Relaxed structures from a DFT study of these cases:
- the Mn-H pair (Mn on Cu's site and interstitial H) in Cu (Fm-3m); 108-site supercell
- Mn on Cu's site in Cu (Fm-3m); 108-site supercell
- interstitial H in Cu (Fm-3m); 108-site supercell

They can include metastable forms, forms that only their symmetry keeps from distorting, and reference structures, such as a clean host or a free molecule. Many lattices were held, and may come from another functional. Learned potentials proposed many of the starting structures, and made any amorphous part.

A supercell with Mn in place of Cu and interstitial H (107 Cu, 1 H and 1 Mn atoms, net moment 4.7 μB), relaxed in r2SCAN:
109
Lattice="0 0 10.7158 10.7158 0 0 0 10.7158 0" pbc="T T T"
Cu 1.786 1.789 -0.001
Cu 1.786 5.358 0.001
Cu 5.355 5.358 -0.001
Cu 8.932 5.358 -0.001
Cu 1.786 8.927 -0.001
Cu 1.786 0 1.785
Cu 5.306 0 1.803
Cu 8.982 0 1.803
Cu 0.007 1.796 1.79
Cu 3.565 1.796 1.79
Cu 7.144 1.838 1.803
Cu 1.786 3.576 1.79
Cu 5.348 3.579 1.79
Cu 8.94 3.579 1.79
Cu 0.004 5.358 1.79
Cu 3.568 5.358 1.79
Cu 7.144 5.358 1.785
Cu 1.786 7.139 1.79
Cu 5.348 7.137 1.79
Cu 8.94 7.137 1.79
Cu 0.007 8.92 1.79
Cu 3.565 8.92 1.79
Cu 7.144 8.878 1.803
H 7.144 0 1.876
Cu 0.009 0 3.584
Cu 3.563 0 3.584
Cu 7.144 0 3.643
Cu 1.786 1.79 3.575
Cu 5.344 1.8 3.59
Cu 8.944 1.8 3.59
Cu 0.006 3.578 3.577
Cu 3.566 3.578 3.577
Cu 7.144 3.581 3.584
Cu 1.786 5.358 3.576
Cu 5.354 5.358 3.575
Cu 8.934 5.358 3.575
Cu 0.006 7.138 3.577
Cu 3.566 7.138 3.577
Cu 7.144 7.135 3.584
Cu 1.786 8.926 3.575
Cu 5.344 8.916 3.59
Cu 8.944 8.916 3.59
Cu 1.786 0 5.356
Cu 5.347 0 5.367
Cu 8.94 0 5.367
Cu 0.008 1.792 5.361
Cu 3.564 1.792 5.361
Cu 7.144 1.797 5.367
Cu 1.786 3.576 5.358
Cu 5.352 3.58 5.361
Cu 8.936 3.58 5.361
Cu 0.004 5.358 5.358
Cu 3.568 5.358 5.358
Cu 7.144 5.358 5.356
Cu 1.786 7.14 5.358
Cu 5.352 7.136 5.361
Cu 8.936 7.136 5.361
Cu 0.008 8.924 5.361
Cu 3.564 8.924 5.361
Cu 7.144 8.919 5.367
Cu 0.016 0 7.133
Cu 3.556 0 7.133
Cu 7.144 0 7.148
Cu 1.786 1.791 7.14
Cu 5.35 1.794 7.138
Cu 8.938 1.794 7.138
Cu 0.005 3.577 7.14
Cu 3.567 3.577 7.14
Cu 7.144 3.588 7.133
Cu 1.786 5.358 7.139
Cu 5.353 5.358 7.14
Cu 8.935 5.358 7.14
Cu 0.005 7.139 7.14
Cu 3.567 7.139 7.14
Cu 7.144 7.128 7.133
Cu 1.786 8.925 7.14
Cu 5.35 8.922 7.138
Cu 8.938 8.922 7.138
Cu 1.786 0 8.928
Cu 5.325 0 8.899
Cu 8.962 0 8.899
Cu 0.012 1.795 8.921
Cu 3.56 1.795 8.921
Cu 7.144 1.818 8.899
Cu 1.786 3.578 8.925
Cu 5.349 3.584 8.921
Cu 8.938 3.584 8.921
Cu 0.006 5.358 8.925
Cu 3.566 5.358 8.925
Cu 7.144 5.358 8.928
Cu 1.786 7.138 8.925
Cu 5.349 7.132 8.921
Cu 8.938 7.132 8.921
Cu 0.012 8.921 8.921
Cu 3.56 8.921 8.921
Cu 7.144 8.897 8.899
Cu 0 0 10.709
Cu 3.572 0 10.709
Mn 7.144 0 10.658
Cu 5.329 1.815 10.703
Cu 8.959 1.815 10.703
Cu 0.013 3.585 10.714
Cu 3.559 3.585 10.714
Cu 7.144 3.571 10.709
Cu 0.013 7.13 10.714
Cu 3.559 7.13 10.714
Cu 7.144 7.144 10.709
Cu 5.329 8.901 10.703
Cu 8.959 8.901 10.703

A supercell with Mn in place of Cu and interstitial H (107 Cu, 1 H and 1 Mn atoms, net moment 4.7 μB), relaxed in r2SCAN:
109
Lattice="0 0 10.7158 10.7158 0 0 0 10.7158 0" pbc="T T T"
Cu 0.011 3.583 0
Cu 3.56 3.584 0.002
Cu 1.789 5.355 0.002
Cu 3.56 7.132 0
Cu 1.787 0.006 1.785
Cu 5.33 0.007 1.808
Cu 8.951 0.046 1.808
Cu 0.013 1.796 1.791
Cu 3.564 1.793 1.792
Cu 7.137 1.814 1.808
Cu 1.788 3.575 1.793
Cu 5.351 3.58 1.792
Cu 8.934 3.581 1.791
Cu 0.009 5.356 1.791
Cu 3.568 5.356 1.793
Cu 7.138 5.357 1.785
Cu 1.788 7.135 1.791
Cu 5.348 7.131 1.791
Cu 8.934 7.1 1.79
Cu 0.044 8.926 1.79
Cu 3.563 8.925 1.791
Cu 7.098 8.908 1.808
H 8.934 8.926 1.79
Cu 0.018 0.01 3.59
Cu 3.56 0 3.583
Cu 7.132 0.012 3.577
Cu 1.79 1.791 3.579
Cu 5.349 1.795 3.581
Cu 8.935 1.796 3.584
Cu 0.006 3.574 3.578
Cu 3.57 3.573 3.579
Cu 7.144 3.583 3.583
Cu 1.791 5.353 3.58
Cu 5.353 5.354 3.579
Cu 8.935 5.356 3.581
Cu 0.012 7.132 3.584
Cu 3.57 7.138 3.578
Cu 7.134 7.126 3.59
Cu 1.788 8.925 3.581
Cu 5.348 8.925 3.584
Cu 8.934 8.926 3.616
Cu 5.353 0.002 5.361
Cu 8.929 0.006 5.359
Cu 0.007 1.791 5.362
Cu 3.569 1.788 5.36
Cu 7.142 1.791 5.361
Cu 1.79 3.571 5.362
Cu 5.356 3.575 5.36
Cu 8.937 3.575 5.36
Cu 0.008 5.353 5.363
Cu 3.573 5.354 5.362
Cu 7.146 5.355 5.361
Cu 1.791 7.136 5.363
Cu 5.353 7.137 5.362
Cu 8.935 7.135 5.36
Cu 0.009 8.925 5.36
Cu 3.568 8.923 5.36
Cu 7.138 8.93 5.359
Cu 1.789 10.714 5.361
Cu 0.011 0 7.132
Cu 7.141 0.003 7.144
Cu 1.788 1.788 7.141
Cu 5.351 1.792 7.136
Cu 8.936 1.793 7.136
Cu 0.007 3.573 7.142
Cu 3.571 3.573 7.143
Cu 7.146 3.584 7.132
Cu 1.79 5.354 7.145
Cu 5.356 5.356 7.141
Cu 8.937 5.356 7.14
Cu 0.006 7.138 7.142
Cu 3.57 7.137 7.142
Cu 7.144 7.132 7.132
Cu 1.788 8.923 7.14
Cu 5.351 8.924 7.136
Cu 8.934 8.925 7.135
Cu 3.56 10.714 7.132
Cu 1.789 0.002 8.925
Cu 5.328 0.003 8.9
Cu 8.952 0.007 8.902
Cu 0.009 1.795 8.921
Cu 3.564 1.792 8.923
Cu 7.141 1.816 8.9
Cu 1.788 3.575 8.928
Cu 5.351 3.58 8.923
Cu 8.936 3.58 8.923
Cu 0.007 5.354 8.925
Cu 3.569 5.356 8.928
Cu 7.142 5.355 8.925
Cu 1.79 7.137 8.925
Cu 5.349 7.134 8.921
Cu 8.935 7.131 8.92
Cu 0.013 8.925 8.92
Cu 3.564 8.924 8.923
Cu 7.137 8.908 8.902
Cu 0.005 0.012 10.704
Cu 3.572 0.003 10.713
Mn 7.128 0.016 10.7
Cu 1.789 1.791 10.714
Cu 5.328 1.816 10.713
Cu 8.952 1.814 10.709
Cu 7.141 3.571 10.713
Cu 5.353 5.355 10.714
Cu 8.929 5.357 10.71
Cu 0.018 7.126 10.706
Cu 7.132 7.138 10.704
Cu 1.787 8.93 10.71
Cu 5.33 8.908 10.709
Cu 8.951 8.908 10.67

A supercell with Mn in place of Cu and interstitial H (107 Cu, 1 H and 1 Mn atoms, net moment 4.6 μB), relaxed in r2SCAN:
109
Lattice="0 0 10.7158 10.7158 0 0 0 10.7158 0" pbc="T T T"
Cu 3.577 0 0.039
Mn 7.157 0 0.008
Cu 10.71 0 0.007
Cu 1.775 1.796 0.011
Cu 5.351 1.816 0.01
Cu 8.957 1.813 0.002
Cu 0.01 3.588 0.005
Cu 3.565 3.581 0.006
Cu 7.15 3.574 0.002
Cu 1.789 5.358 0.005
Cu 5.36 5.358 0.002
Cu 8.933 5.358 0.003
Cu 0.01 7.128 0.005
Cu 3.565 7.134 0.006
Cu 7.15 7.141 0.002
Cu 1.775 8.92 0.011
Cu 5.351 8.9 0.01
Cu 8.957 8.903 0.002
Cu 1.78 0 1.79
Cu 5.344 0 1.81
Cu 8.957 0 1.812
Cu 0.005 1.796 1.797
Cu 3.567 1.795 1.793
Cu 7.15 1.813 1.81
Cu 1.787 3.579 1.796
Cu 5.356 3.582 1.793
Cu 8.937 3.583 1.793
Cu 0.006 5.358 1.795
Cu 3.57 5.358 1.792
Cu 7.145 5.358 1.788
Cu 1.787 7.137 1.796
Cu 5.356 7.134 1.793
Cu 8.937 7.133 1.793
Cu 0.005 8.92 1.797
Cu 3.567 8.92 1.793
Cu 7.15 8.903 1.81
Cu 0.009 0 3.583
Cu 3.563 0 3.581
Cu 7.147 0 3.564
Cu 1.785 1.791 3.577
Cu 5.354 1.793 3.575
Cu 8.934 1.795 3.576
Cu 0.002 3.578 3.578
Cu 3.568 3.576 3.576
Cu 7.142 3.585 3.579
Cu 1.786 5.358 3.58
Cu 5.351 5.358 3.575
Cu 8.932 5.358 3.576
Cu 0.002 7.138 3.578
Cu 3.568 7.14 3.576
Cu 7.142 7.131 3.579
Cu 1.785 8.925 3.577
Cu 5.354 8.923 3.575
Cu 8.934 8.921 3.576
Cu 8.927 0 5.35
Cu 7.146 1.791 5.348
Cu 7.146 8.925 5.348
Cu 1.779 0 5.356
Cu 5.365 0 5.351
Cu 3.568 1.794 5.356
Cu 10.712 1.793 5.353
Cu 1.782 3.578 5.359
Cu 5.353 3.579 5.353
Cu 8.928 3.579 5.355
Cu 3.566 5.358 5.361
Cu 7.138 5.358 5.354
Cu 10.714 5.358 5.361
Cu 1.782 7.138 5.359
Cu 5.353 7.137 5.353
Cu 8.928 7.137 5.355
Cu 3.568 8.922 5.356
Cu 10.712 8.923 5.353
Cu 0.003 0 7.124
Cu 3.565 0 7.096
Cu 7.15 0 7.133
Cu 1.773 1.798 7.131
Cu 5.365 1.801 7.124
Cu 8.932 1.794 7.132
Cu 3.568 3.575 7.139
Cu 7.144 3.586 7.13
Cu 10.711 3.579 7.14
Cu 1.783 5.358 7.146
Cu 5.352 5.358 7.141
Cu 8.928 5.358 7.139
Cu 3.568 7.141 7.139
Cu 7.144 7.129 7.13
Cu 10.711 7.137 7.14
Cu 1.773 8.918 7.131
Cu 5.365 8.915 7.124
Cu 8.932 8.922 7.132
Cu 1.74 0 8.929
H 3.566 0 8.93
Cu 5.385 0 8.902
Cu 8.956 0 8.904
Cu 0.002 1.799 8.924
Cu 3.567 1.828 8.925
Cu 7.15 1.813 8.906
Cu 1.781 3.577 8.93
Cu 5.36 3.579 8.926
Cu 8.934 3.582 8.925
Cu 0.002 5.358 8.93
Cu 3.569 5.358 8.93
Cu 7.144 5.358 8.93
Cu 1.781 7.139 8.93
Cu 5.36 7.136 8.926
Cu 8.934 7.134 8.925
Cu 0.002 8.917 8.924
Cu 3.567 8.888 8.925
Cu 7.15 8.903 8.906

A supercell with Mn in place of Cu and interstitial H (107 Cu, 1 H and 1 Mn atoms, net moment 4.6 μB), relaxed in r2SCAN:
109
Lattice="0 0 10.7158 10.7158 0 0 0 10.7158 0" pbc="T T T"
Cu 5.331 8.903 0.001
H 8.162 1.018 1.018
Cu 0.023 1.795 1.795
Cu 3.564 1.793 1.793
Cu 1.79 3.58 1.79
Cu 5.334 3.597 1.792
Cu 8.938 3.595 1.795
Cu 0.008 5.362 1.79
Cu 3.565 5.362 1.79
Cu 7.139 5.358 1.787
Cu 1.79 7.137 1.79
Cu 5.348 7.133 1.792
Cu 8.937 7.136 1.793
Cu 0.025 8.906 1.792
Cu 3.561 8.92 1.792
Cu 7.137 8.894 1.812
Cu 1.786 10.711 1.787
Cu 5.322 10.709 1.812
Cu 7.063 1.861 1.861
Cu 9.005 10.635 1.861
Cu 1.79 1.79 3.58
Cu 5.334 1.792 3.597
Cu 8.938 1.795 3.595
Cu 0.003 3.575 3.575
Cu 3.564 3.579 3.579
Cu 7.141 3.595 3.595
Cu 1.786 5.358 3.577
Cu 5.349 5.362 3.58
Cu 8.934 5.362 3.58
Cu 0.007 7.136 3.579
Cu 3.568 7.14 3.578
Cu 7.14 7.128 3.585
Cu 1.79 8.921 3.58
Cu 5.349 8.921 3.581
Cu 8.936 8.906 3.597
Cu 0.023 10.713 3.595
Cu 3.556 10.712 3.585
Cu 7.135 10.707 3.585
Cu 0.008 1.79 5.362
Cu 3.565 1.79 5.362
Cu 7.139 1.787 5.358
Cu 1.786 3.577 5.358
Cu 5.349 3.58 5.362
Cu 8.934 3.58 5.362
Cu 0.005 5.358 5.358
Cu 3.567 5.36 5.36
Cu 7.141 5.361 5.361
Cu 1.788 7.139 5.36
Cu 5.351 7.14 5.36
Cu 8.934 7.137 5.362
Cu 0.008 8.921 5.362
Cu 3.568 8.923 5.36
Cu 7.14 8.923 5.362
Cu 1.789 10.713 5.361
Cu 5.351 10.712 5.362
Cu 8.931 10.711 5.358
Cu 1.79 1.79 7.137
Cu 5.348 1.792 7.133
Cu 8.937 1.793 7.136
Cu 0.007 3.579 7.136
Cu 3.568 3.578 7.14
Cu 7.14 3.585 7.128
Cu 1.788 5.36 7.139
Cu 5.351 5.36 7.14
Cu 8.934 5.362 7.137
Cu 0.006 7.14 7.14
Cu 3.569 7.141 7.141
Cu 7.142 7.134 7.134
Cu 1.788 8.923 7.14
Cu 5.351 8.923 7.138
Cu 8.936 8.92 7.133
Cu 0.013 10.712 7.128
Cu 3.562 10.714 7.134
Cu 7.14 10.712 7.143
Cu 5.331 0.001 8.903
Cu 0.025 1.792 8.906
Cu 3.561 1.792 8.92
Cu 7.137 1.812 8.894
Cu 1.79 3.58 8.921
Cu 5.349 3.581 8.921
Cu 8.936 3.597 8.906
Cu 0.008 5.362 8.921
Cu 3.568 5.36 8.923
Cu 7.14 5.362 8.923
Cu 1.788 7.14 8.923
Cu 5.351 7.138 8.923
Cu 8.936 7.133 8.92
Cu 0.009 8.921 8.921
Cu 3.566 8.923 8.923
Cu 7.145 8.903 8.903
Cu 1.79 10.712 8.923
Cu 8.956 10.709 8.894
Cu 9.005 1.861 10.635
Cu 1.786 1.787 10.711
Cu 5.322 1.812 10.709
Cu 0.023 3.595 10.713
Cu 3.556 3.585 10.712
Cu 7.135 3.585 10.707
Cu 1.789 5.361 10.713
Cu 5.351 5.362 10.712
Cu 8.931 5.358 10.711
Cu 0.013 7.128 10.712
Cu 3.562 7.134 10.714
Cu 7.14 7.143 10.712
Cu 1.79 8.923 10.712
Cu 8.956 8.894 10.709
Cu 0.013 10.707 10.707
Cu 3.571 10.712 10.712
Mn 7.122 10.694 10.694
